Relaxed structures: amorphous C67Si25N8 at 2.118 g/cm³

A learned potential made each cell by melting and quenching, and DFT then relaxed it at 0 K.

A cell of the glass, at a fixed density (67 C, 8 N and 25 Si atoms), relaxed in r2SCAN+rVV10:
100
Lattice="10.8272 0 0 0 10.8272 0 0 0 10.8272" pbc="T T T"
C 7.59 5.025 0.079
C 3.533 6.178 0.087
C 4.957 6.485 0.307
C 9.94 5.466 0.419
C 1.62 4.544 0.453
C 1.464 3.146 0.555
C 8.631 9.192 0.621
C 7.246 8.875 0.726
C 2.946 5.106 0.785
Si 2.493 10.276 0.77
C 4.238 9.577 0.875
Si 10.505 0.489 1.056
C 7.187 5.73 1.23
C 0.425 8.321 1.244
C 2.465 2.439 1.341
C 5.709 5.793 1.323
C 2.91 1.111 1.459
C 9.572 6.318 1.52
C 9.115 10.159 1.503
C 3.678 4.538 1.873
C 1.266 9.313 1.896
C 10.498 7.372 2.041
C 6.528 9.227 1.961
C 5.16 9.795 1.955
C 3.294 3.236 2.244
C 8.197 6.174 2.158
C 4.948 5.184 2.347
C 3.91 1.043 2.57
C 8.518 10.231 2.841
C 4.813 10.793 2.934
C 3.982 2.349 3.134
C 7.361 9.361 3.117
Si 10.409 1.362 3.158
C 1.351 9.344 3.334
C 7.828 6.516 3.486
C 10.642 7.432 3.453
C 5.315 5.435 3.72
C 8.932 0.383 3.761
C 6.341 6.586 3.907
C 0.82 8.225 4.032
Si 0.565 3.204 4.165
C 1.681 10.477 4.31
C 0.867 0.731 4.407
C 5.841 7.769 4.392
C 6.756 9.011 4.502
Si 9.372 6.649 4.619
Si 5.566 10.52 4.69
Si 4.114 3.093 4.782
C 4.564 4.91 4.786
N 7.237 3.644 5.063
Si 4.169 8.15 5.335
Si 8.288 0.626 5.49
N 6.563 0.861 5.467
C 0.858 1.855 5.485
Si 10.426 4.787 5.466
Si 1.764 7.92 5.638
Si 6.136 2.532 5.675
N 4.275 9.873 5.656
Si 2.645 10.451 6
Si 8.549 3.584 6.077
N 9.109 7.438 6.199
Si 7.871 8.676 6.198
Si 2.568 2.071 6.296
N 8.966 1.921 6.368
N 8.845 10.076 6.412
Si 4.484 5.385 6.579
C 4.667 7.209 6.869
C 1.305 9.304 6.855
C 0.622 5.044 7.038
Si 2.186 6.066 7.048
Si 10.509 1.644 7.051
Si 10.459 10.181 7.099
C 5.664 7.724 7.497
Si 6.279 3.895 7.576
N 8.026 4.183 7.684
Si 9.92 7.442 7.816
C 6.847 8.199 7.809
Si 1.441 3.554 7.937
C 0.442 8.845 8.123
C 10.585 5.67 8.226
C 10.684 2.775 8.649
Si 9.383 4.284 8.756
C 2.017 6.269 8.924
C 7.42 8.224 9.154
C 8.828 8.16 9.215
N 5.904 3.857 9.372
C 0.757 5.769 9.37
C 0.833 8.894 9.569
C 2.922 6.878 9.833
C 3.152 8.314 9.946
C 2.168 9.276 9.959
C 6.598 4.426 10.143
C 6.708 8.263 10.408
C 9.414 8.57 10.413
Si 0.025 2.27 10.5
C 8.942 4.782 10.507
C 5.398 7.699 10.599
C 0.016 8.544 10.639
C 0.512 5.36 10.689
C 4.341 8.647 10.7

A cell of the glass, at a fixed density (67 C, 8 N and 25 Si atoms), relaxed in r2SCAN+rVV10:
100
Lattice="10.8272 0 0 0 10.8272 0 0 0 10.8272" pbc="T T T"
C 5.425 1.617 0.231
C 1.235 7.548 0.174
C 1.703 10.01 0.17
C 4.037 1.288 0.691
Si 6.515 0.079 0.843
C 9.963 2.662 1.131
Si 5.322 3.405 1.073
Si 6.487 6.916 1.069
C 0.45 4.855 1.245
C 8.115 4.444 1.27
C 10.205 1.141 1.442
Si 8.733 10.668 1.373
C 1.343 7.217 1.599
C 8.685 3.266 1.796
C 0.253 3.561 1.773
C 6.816 4.967 1.756
C 3.449 1.84 1.921
C 1.063 5.847 2.005
Si 1.497 10.449 2.133
C 2.282 1.235 2.353
Si 6.851 8.987 2.429
C 4.139 3.009 2.469
C 10.814 0.834 2.831
C 1.808 7.794 2.823
C 8.139 2.722 3.018
C 0.957 3.235 2.998
C 6.339 4.44 3.051
C 1.213 1.752 3.284
C 1.49 5.601 3.345
C 1.762 9.109 3.343
C 4.022 3.887 3.599
C 7.029 3.37 3.679
C 1.619 4.248 3.73
C 5.091 4.82 3.724
C 8.491 1.566 3.83
C 9.691 0.767 3.889
C 1.908 6.874 3.913
C 2.832 3.968 4.625
N 1.575 1.318 4.704
Si 6.448 8.139 4.657
C 1.662 9.074 4.741
Si 5.242 6.263 4.82
C 7.478 1.446 4.878
C 6.592 2.607 4.881
C 9.897 0.014 5.059
C 1.872 7.637 5.204
Si 0.898 10.634 5.401
Si 2.617 2.352 5.631
C 7.582 0.471 5.892
C 5.642 2.972 5.922
C 8.834 10.624 6.002
Si 2.996 5.306 6.139
C 4.954 0.577 6.53
C 4.55 2.014 6.476
C 4.879 5.513 6.538
C 2.092 7.007 6.487
Si 5.625 9.179 6.637
C 5.812 4.288 6.658
C 4.152 10.266 6.668
C 6.433 0.14 6.817
N 1.671 2.545 7.137
C 8.947 9.768 7.134
N 1.161 10.714 7.093
C 6.848 4.405 7.608
Si 2.64 10.046 7.7
Si 2.152 4.048 7.798
C 1.769 7.332 8.004
Si 1.236 1.232 8.135
C 7.779 3.447 8.093
Si 5.287 6.537 8.083
N 5.393 8.245 8.084
C 8.829 9.097 8.158
C 6.904 5.662 8.407
Si 4.137 2.069 8.451
C 0.801 4.929 8.57
Si 6.554 0.401 8.731
N 2.867 0.721 8.8
C 1.11 6.329 8.84
C 2.013 8.557 8.775
C 8.589 2.937 8.875
N 3.435 3.594 8.939
C 7.752 5.96 9.427
N 0.137 1.326 9.456
C 5.511 1.579 9.522
C 0.139 4.333 9.617
Si 5.154 8.914 9.738
C 4.592 6.206 9.806
Si 10.078 2.753 9.937
Si 8.337 8.874 9.909
C 6.746 9.896 10.024
Si 4.206 4.472 10.199
C 0.742 6.516 10.193
C 1.677 8.678 10.223
Si 3.322 10.807 10.419
C 7.877 7.082 10.471
C 5.096 7.204 10.637
Si 0.045 0.111 10.732
C 10.816 5.335 10.712
Si 8.89 5.527 10.775
N 9.498 9.838 10.825

A cell of the glass, at a fixed density (67 C, 8 N and 25 Si atoms), relaxed in r2SCAN+rVV10:
100
Lattice="10.8272 0 0 0 10.8272 0 0 0 10.8272" pbc="T T T"
Si 4.94 4.266 0.059
C 3.578 10.539 0.07
C 2.395 8.327 0.213
C 8.229 4.571 0.408
C 7.433 6.87 0.455
C 7.032 9.316 0.529
C 1.449 1.764 0.703
C 3.315 9.303 0.678
N 3.76 3.47 0.804
Si 6.274 1.224 0.852
C 1.244 6.128 0.858
C 4.454 0.531 1.011
C 2.13 7.21 1.072
C 0.243 3.961 1.321
Si 3.194 2.004 1.436
C 0.944 2.66 1.607
C 8.74 4.754 1.755
C 1.128 5.125 1.812
C 7.508 6.861 1.888
C 4.109 9.18 1.858
C 6.925 9.208 1.973
C 4.854 10.343 2.035
C 2.878 7.148 2.237
C 9.858 4.072 2.265
C 8.192 5.837 2.513
C 6.795 0.918 2.571
C 3.999 7.981 2.581
C 6.95 7.997 2.615
C 6.226 10.352 2.693
C 1.766 5.169 3.044
C 2.745 6.16 3.205
Si 1.773 2.434 3.262
C 7.731 1.384 3.461
C 4.743 7.385 3.601
C 6.139 7.887 3.906
C 1.404 4.132 4.042
C 3.947 6.211 4.041
Si 10.301 4.109 4.147
C 8.561 0.437 4.225
Si 8.526 5.658 4.307
N 1.225 1.319 4.49
Si 6.259 9.818 4.496
N 7.285 4.438 4.657
Si 7.701 2.751 4.79
Si 10.347 1.02 4.868
C 4.135 5.146 4.924
C 8.089 10.272 5.062
N 8.481 7.159 5.236
C 9.57 2.747 5.315
Si 2.518 4.415 5.462
Si 5.837 4.779 5.547
Si 6.785 7.567 5.58
Si 4.604 10.79 5.813
Si 2.181 1.318 6.092
C 6.376 2.28 6.14
C 1.301 5.688 6.267
N 2.834 3.015 6.387
N 6.161 6.209 6.375
Si 9.489 10.316 6.402
C 0.221 6.284 6.462
C 5.803 1.133 6.645
Si 9.411 7.249 6.638
C 5.873 3.521 6.887
Si 9.859 2.564 7.139
Si 5.197 8.966 7.069
N 9.907 8.79 7.23
Si 4.809 6.684 7.376
Si 4.026 3.407 7.621
C 9.723 0.851 7.715
N 8.723 6.208 7.829
C 6.722 3.877 8.105
Si 10.271 5.519 8.156
C 10.481 3.768 8.29
C 4.046 5.182 8.287
C 0.072 8.876 8.253
Si 5.723 1.271 8.526
C 10.825 0.578 8.563
C 0.64 10.156 8.573
Si 7.283 5.641 8.653
C 3.975 1.963 8.779
C 5.925 9.219 8.781
C 6.767 2.83 8.989
C 5.737 6.705 8.968
C 0.643 7.907 9.149
C 2.802 1.395 9.178
C 6.268 10.479 9.343
C 4.749 5.573 9.424
C 0.307 6.527 9.369
C 1.778 9.952 9.414
C 6.194 8.021 9.497
C 0.018 3.417 9.63
Si 0.969 1.825 9.711
C 2.771 0.057 9.799
C 1.673 8.633 9.897
C 7.733 5.689 10.543
C 0.509 5.751 10.504
C 0.121 4.35 10.677
C 6.946 8.074 10.668
C 6.757 10.517 10.674
Si 7.05 3.194 10.771

A cell of the glass, at a fixed density (67 C, 8 N and 25 Si atoms), relaxed in r2SCAN+rVV10:
100
Lattice="10.8272 0 0 0 10.8272 0 0 0 10.8272" pbc="T T T"
C 1.608 1.266 0.1
N 10.154 3.39 0.137
C 4.093 1.603 0.37
C 2.724 2.397 0.401
C 6.261 10.519 0.417
C 7.291 9.542 0.45
C 3.692 5.726 0.698
C 0.95 9.734 0.668
C 1.784 0 0.834
C 9.576 8.054 0.931
C 4.108 0.48 1.244
Si 0.423 2.408 1.164
C 5.263 10.504 1.408
Si 6.247 3.581 1.535
C 7.354 8.595 1.509
C 2.042 3.131 1.622
C 8.411 7.668 1.62
C 10.793 7.726 1.596
C 0.99 8.68 1.606
C 2.895 10.693 1.704
N 3.571 5.789 1.96
C 5.329 9.539 2.448
C 0.022 6.666 2.5
C 8.453 6.644 2.614
C 6.421 8.64 2.561
C 2.948 9.627 2.614
Si 2.727 4.402 2.728
C 1.912 8.673 2.664
C 9.677 5.946 2.845
Si 9.829 1.493 2.975
Si 7.547 2.386 3.172
C 4.183 9.23 3.178
Si 4.973 4.129 3.33
C 1.131 6.503 3.372
C 1.968 7.602 3.591
C 6.516 7.742 3.639
C 9.812 4.772 3.658
C 7.466 6.667 3.661
C 10.056 10.645 3.685
C 0.227 4.273 4.025
C 1.383 5.154 3.957
C 4.225 8.234 4.17
Si 5.449 2.094 4.383
C 3.056 7.555 4.541
Si 2.766 1.659 4.578
Si 8.336 4.161 4.567
C 5.447 7.659 4.563
C 10.307 9.849 4.596
Si 0.357 2.465 4.658
C 7.529 5.806 4.771
C 3.13 6.611 5.565
C 5.509 6.754 5.649
Si 1.698 5.534 5.825
C 6.839 6.247 5.951
C 4.328 6.22 6.185
Si 10.719 9.196 6.242
C 2.854 1.45 6.359
C 10.711 2.429 6.575
Si 9.173 3.6 6.659
N 2.389 4.32 6.845
Si 10.796 6.905 6.846
Si 5.549 1.98 6.85
C 3.992 0.805 6.971
Si 1.718 2.731 7.19
C 7.338 6.293 7.243
C 9.628 1.473 7.317
Si 2.021 9.92 7.321
N 3.789 10.357 7.307
Si 4.016 4.828 7.433
C 8.425 2.15 7.516
N 5.119 3.494 7.661
Si 9.035 5.613 7.78
Si 9.652 10.528 7.958
C 7.112 1.772 8.177
N 2.583 8.44 8.21
C 6.601 6.932 8.268
Si 1.423 7.254 8.609
Si 4.259 8.983 8.556
C 1.328 0.082 8.729
C 2.082 2.471 8.966
N 3.938 5.501 9.003
C 7.162 0.616 9.139
Si 5.914 3.033 9.183
C 0.171 10.203 9.198
C 8.197 10.499 9.167
C 1.699 1.18 9.447
C 6.678 6.43 9.547
C 8.758 5.042 9.603
N 1.298 6.099 9.745
C 2.512 3.265 9.995
C 7.409 5.285 9.989
Si 2.603 5.116 10.077
C 6.174 0.649 10.21
C 5.159 1.683 10.256
C 9.514 4.147 10.307
Si 5.086 5.838 10.254
C 8.322 9.619 10.31
C 10.796 9.65 10.421
C 6.377 4.325 10.565
C 9.542 9.025 10.752
